Relaxed surfaces of SnTe3Ca2 (I4/mmm)

Miller indices refer to the conventional cell with roughly a = 4.5 Å, c = 19.1 Å. A slab's termination, or an adsorbate's site, needn't be the most stable one. Unless it was free, the lattice is the bulk crystal's, which may come from another functional.

A (001) slab (4 Ca, 2 Sn and 6 Te atoms), relaxed in r2SCAN with the first 4 atoms held:
12
Lattice="4.5113 0 0 0 4.5113 0 0 0 31.0629" pbc="T T F"
Ca 0 0 13.931
Te 2.256 2.256 13.925
Te 0 0 17.132
Sn 2.256 2.256 17.132
Te 2.256 2.256 7.575
Sn 0 0 7.697
Te 0 0 10.716
Ca 2.256 2.256 10.661
Te 2.256 2.256 20.313
Ca 0 0 20.382
Ca 2.256 2.256 23.427
Te 0 0 23.614

A (001) slab (4 Ca, 2 Sn and 6 Te atoms), relaxed in r2SCAN:
12
Lattice="4.5113 0 0 0 4.5113 0 0 0 31.0559" pbc="T T F"
Te 0 0 7.413
Ca 2.256 2.256 7.647
Sn 0 0 10.622
Te 2.256 2.256 10.729
Te 0 0 13.904
Ca 2.256 2.256 13.953
Ca 0 0 17.103
Te 2.256 2.256 17.152
Te 0 0 20.327
Sn 2.256 2.256 20.434
Ca 0 0 23.409
Te 2.256 2.256 23.643

A (110) slab (10 Ca, 5 Sn and 15 Te atoms), relaxed in r2SCAN:
30
Lattice="6.38 0 0 -3.19 9.6223 0 0 0 27.7799" pbc="T T F"
Te 3.19 0 7.467
Te 0 3.229 7.468
Te 3.19 6.393 7.468
Sn 0 0 7.612
Ca 3.19 3.217 7.642
Ca 0 6.405 7.642
Te 0 0 10.638
Sn 3.19 0 10.595
Ca 0 3.215 10.658
Te 3.19 3.2 10.733
Te 0 6.422 10.733
Ca 3.19 6.408 10.658
Sn 0 0 13.89
Te 3.19 0 13.89
Te 0 3.207 13.89
Ca 3.19 3.189 13.89
Ca 0 6.434 13.89
Te 3.19 6.415 13.89
Te 3.19 3.2 17.047
Te 0 6.422 17.047
Te 0 0 17.142
Ca 0 3.215 17.122
Ca 3.19 6.408 17.122
Sn 3.19 0 17.185
Ca 3.19 3.217 20.138
Ca 0 6.405 20.138
Sn 0 0 20.168
Te 3.19 0 20.313
Te 0 3.229 20.312
Te 3.19 6.393 20.312

A (112) slab (20 Ca, 10 Sn and 30 Te atoms), relaxed in r2SCAN:
60
Lattice="6.38 0 0 0 20.2745 0 0 0 30.1596" pbc="T T F"
Te 3.19 0.162 7.487
Sn 0 0.298 7.67
Te 0 13.259 8.437
Te 0 3.107 8.499
Ca 3.19 3.01 8.689
Ca 3.19 13.38 8.731
Te 3.19 6.076 9.468
Te 3.19 16.297 9.52
Ca 0 6.076 9.699
Ca 0 16.1 9.655
Sn 3.19 19.31 10.285
Te 0 19.274 10.417
Te 0 9.078 10.496
Sn 3.19 8.958 10.615
Ca 0 12.152 11.4
Ca 0 2.026 11.555
Te 3.19 2.044 11.6
Te 3.19 12.19 11.55
Ca 3.19 5.085 12.534
Te 0 5.057 12.589
Te 0 15.205 12.622
Ca 3.19 15.262 12.581
Te 3.19 8.146 13.514
Sn 0 8.177 13.525
Sn 0 18.288 13.538
Te 3.19 18.273 13.567
Te 0 11.176 14.521
Ca 3.19 11.209 14.547
Te 0 1.035 14.58
Ca 3.19 1.011 14.567
Ca 0 4.107 15.592
Te 3.19 4.084 15.58
Ca 0 14.183 15.612
Te 3.19 14.216 15.639
Te 0 7.12 16.592
Sn 3.19 7.105 16.621
Te 0 17.246 16.645
Sn 3.19 17.215 16.634
Te 3.19 10.187 17.538
Ca 0 0.033 17.626
Te 3.19 0.061 17.571
Ca 0 10.131 17.579
Te 0 3.074 18.56
Ca 3.19 3.092 18.605
Te 0 13.203 18.61
Ca 3.19 13.241 18.76
Sn 0 16.435 19.545
Te 3.19 6.119 19.743
Te 3.19 16.315 19.663
Sn 0 6.082 19.875
Ca 3.19 9.293 20.505
Ca 3.19 19.317 20.46
Te 0 9.095 20.639
Te 0 19.317 20.692
Ca 0 12.013 21.428
Ca 0 2.108 21.471
Te 3.19 2.011 21.66
Te 3.19 12.133 21.722
Sn 3.19 4.82 22.489
Te 0 4.956 22.673

A (211) slab (24 Ca, 12 Sn and 36 Te atoms), relaxed in r2SCAN:
72
Lattice="10.1373 0 0 4.1143 19.2552 0 0 0 27.0592" pbc="T T F"
Te 3.869 8.481 7.73
Sn 13.923 19.09 7.669
Te 11.179 18.125 7.788
Ca 11.297 7.481 8.424
Te 5.144 16.527 8.413
Te 8.16 6.821 8.526
Ca 8.317 17.072 8.465
Ca 5.032 5.94 8.919
Ca 12.258 15.459 9.014
Te 2.022 4.706 9.216
Te 9.289 14.36 9.178
Sn 9.06 4.109 9.524
Sn 6.074 13.405 9.709
Te 5.976 3.004 9.787
Te 3.088 12.616 9.811
Te 10.144 0.965 10.359
Ca 10.241 11.697 10.423
Ca 3.063 2.123 10.459
Ca 4.087 9.67 10.535
Te 7.199 10.698 10.548
Ca 7.068 0.186 10.701
Te 11.147 8.804 11.223
Te 8.149 18.429 11.175
Sn 8.128 7.739 11.34
Sn 5.081 17.459 11.354
Te 5.078 6.906 11.893
Te 12.222 16.561 11.904
Ca 2.04 5.89 12.182
Ca 9.187 15.495 12.168
Te 9.122 4.913 12.393
Te 6.131 14.566 12.418
Ca 6.068 4.03 12.772
Ca 3.096 13.642 12.797
Te 10.2 12.717 13.315
Te 3.029 3.095 13.382
Sn 7.126 11.667 13.393
Te 7.063 1.139 13.744
Sn 10.137 2.188 13.666
Te 4.096 10.76 13.677
Ca 4.03 0.214 14.262
Ca 11.195 9.825 14.287
Te 5.11 18.545 14.641
Te 8.141 8.943 14.666
Ca 5.086 7.965 14.877
Ca 12.19 17.615 14.891
Te 2.047 6.949 15.166
Te 9.155 16.549 15.155
Sn 9.135 6.116 15.719
Sn 6.16 15.652 15.705
Te 6.116 5.052 15.836
Te 13.229 14.681 15.884
Ca 10.195 13.67 16.359
Te 10.064 3.158 16.511
Ca 3.039 4.186 16.525
Ca 7.022 2.158 16.636
Ca 4.063 11.732 16.601
Te 7.119 12.89 16.7
Te 4.038 1.24 17.248
Sn 1.051 0.451 17.35
Te 11.287 10.852 17.272
Sn 8.203 9.747 17.535
Te 5.104 9.149 17.843
Te 12.089 18.751 17.881
Ca 9.119 17.652 18.045
Ca 2.094 7.915 18.14
Te 9.103 7.035 18.533
Ca 5.966 6.375 18.635
Ca 13.06 16.038 18.595
Te 6.096 16.584 18.646
Te 3.257 5.374 19.329
Te 10.198 14.986 19.271
Sn 7.454 14.02 19.39
